Relaxed structures from a DFT study of the aqueous equilibrium [WO2(OH)2(H2O)2] + C6H6O ⇌ [WO2(C6H5O)(OH)(H2O)2] + H2O; ligand, in any protonation state: phenolate

They can include metastable forms and fragments. Learned potentials proposed many of the starting structures.

A dissolved species (6 C, 10 H, 6 O and 1 W atoms, singlet), relaxed in B3LYP-D4 in a continuum of water:
23
pbc="F F F"
W 1.129 -1.919 1.126
O 1.312 -0.37 -0.03
C 0.644 0.762 -0.359
C 0.415 1.758 0.603
C -0.262 2.926 0.241
C -0.714 3.108 -1.071
C -0.48 2.112 -2.026
C 0.196 0.94 -1.677
H 0.77 1.608 1.625
H -0.438 3.7 0.993
H -1.245 4.022 -1.349
H -0.828 2.245 -3.054
H 0.386 0.157 -2.416
O 1.398 -1.158 2.666
O 0.179 -3.511 1.688
O -1.078 -1.114 1.285
O 2.634 -2.696 0.743
O 0.149 -2.642 -0.868
H -0.111 -1.973 -1.523
H -0.708 -3.381 2.058
H -1.164 -0.228 1.675
H -1.588 -1.087 0.458
H -0.598 -3.258 -0.79

A dissolved species (6 C, 8 H, 5 O and 1 W atoms, singlet), relaxed in B3LYP-D4 in a continuum of water:
20
pbc="F F F"
W 1.712 1.471 -1.549
O 0.866 1.173 0.13
C -0.154 0.446 0.674
C 0.118 -0.373 1.777
C -0.921 -1.11 2.352
C -2.219 -1.034 1.833
C -2.476 -0.212 0.73
C -1.447 0.531 0.144
H 1.135 -0.424 2.169
H -0.711 -1.75 3.213
H -3.026 -1.613 2.287
H -3.486 -0.146 0.318
H -1.633 1.175 -0.718
O 3.34 0.641 -2.107
O 0.582 1.662 -2.846
O 2.351 3.057 -1.263
O 1.123 -0.838 -1.755
H 3.275 -0.244 -2.506
H 0.169 -0.995 -1.858
H 1.401 -1.417 -1.025

A dissolved species with 12 outer waters (6 C, 34 H, 18 O and 1 W atoms, singlet), relaxed in B3LYP-D4 in a continuum of water:
59
pbc="F F F"
W 1.589 0.495 1.062
O 1.589 1.506 -0.608
C 1.403 2.769 -1.069
C 1.564 3.888 -0.236
C 1.371 5.171 -0.755
C 1.02 5.353 -2.098
C 0.869 4.234 -2.925
C 1.058 2.946 -2.419
H 1.834 3.744 0.81
H 1.497 6.037 -0.1
H 0.867 6.359 -2.496
H 0.6 4.362 -3.977
H 0.942 2.071 -3.058
O 2.562 1.566 2.03
O 0.771 -0.558 2.502
O -0.194 1.901 1.505
O 2.714 -0.733 0.567
O -0.14 -0.497 -0.009
H -0.503 -0.143 -0.859
H -0.107 -0.307 2.855
H -0.844 1.496 2.121
H -0.732 2.172 0.715
H -0.913 -0.871 0.481
O -3.749 1.84 1.33
H -3.179 1.356 1.966
H -4.417 1.193 1.055
O -1.678 -4.152 0.902
H -1.55 -4.279 -0.077
H -2.173 -4.921 1.222
O -1.088 -4.27 -1.737
H -1.648 -3.673 -2.257
H -0.209 -3.814 -1.675
O 0.915 -3.225 1.46
H 0.009 -3.596 1.405
H 0.805 -2.338 1.862
O 1.46 -0.612 -2.65
H 0.531 -0.373 -2.82
H 1.728 0.068 -2.002
O 1.334 -3.088 -1.31
H 1.242 -2.994 -0.331
H 1.372 -2.177 -1.686
O -1.886 2.513 -0.527
H -1.95 3.448 -0.777
H -2.669 2.324 0.052
O -1.911 0.337 2.988
H -2.233 0.218 3.894
H -2.168 -0.47 2.473
O -2.356 -1.566 1.166
H -3.144 -1.392 0.629
H -2.208 -2.547 1.128
O -1.282 0.479 -2.26
H -2.09 -0.021 -2.449
H -1.579 1.284 -1.77
O 3.744 -4.34 -1.801
H 2.874 -3.901 -1.635
H 3.531 -5.094 -2.371
O 2.482 -1.519 4.455
H 2.452 -2.481 4.345
H 1.873 -1.176 3.762

A dissolved species with 12 outer waters (6 C, 34 H, 18 O and 1 W atoms, singlet), relaxed in B3LYP-D4 in a continuum of water:
59
pbc="F F F"
W 1.066 -0.114 1.532
O 1.763 1.39 0.494
C 1.336 2.612 0.104
C 0.919 3.562 1.052
C 0.493 4.824 0.627
C 0.475 5.15 -0.735
C 0.903 4.203 -1.673
C 1.336 2.94 -1.26
H 0.929 3.301 2.111
H 0.174 5.56 1.37
H 0.138 6.136 -1.062
H 0.902 4.448 -2.738
H 1.678 2.198 -1.984
O 0.733 0.774 2.997
O -0.035 -1.656 1.901
O -0.83 0.591 0.62
O 2.617 -0.893 1.814
O 1.101 -1.006 -0.569
H 0.749 -0.419 -1.28
H -0.964 -1.506 2.217
H -1.347 1.407 0.833
H -1.361 -0.006 0.023
H 0.583 -1.851 -0.69
O -4.256 -1.351 0.742
H -4.887 -0.616 0.749
H -3.706 -1.229 1.555
O -1.899 1.396 3.681
H -2.151 1.973 2.932
H -0.938 1.249 3.54
O 3.321 -3.416 0.827
H 3.127 -2.506 1.143
H 3.459 -3.32 -0.127
O 0.305 -4.022 -3.487
H 0.423 -3.141 -3.926
H 1.176 -4.443 -3.529
O -2.527 -1.121 2.866
H -2.379 -0.197 3.206
H -2.765 -1.65 3.642
O -2.246 2.806 1.242
H -3.064 2.963 0.745
H -1.672 3.567 1.05
O 4.713 -0.016 0.086
H 4.012 -0.331 0.693
H 4.28 0.689 -0.42
O 0.562 -1.531 -4.601
H 0.224 -0.873 -3.948
H 0.005 -1.417 -5.386
O 0.68 -4.243 1.313
H 1.634 -4.098 1.122
H 0.391 -3.36 1.644
O -2.172 -1.051 -0.992
H -2.997 -1.186 -0.464
H -1.666 -1.894 -0.946
O -0.406 -3.183 -0.989
H -0.068 -3.759 -0.264
H -0.131 -3.581 -1.851
O -0.284 0.185 -2.624
H -0.331 1.148 -2.724
H -1.127 -0.085 -2.202
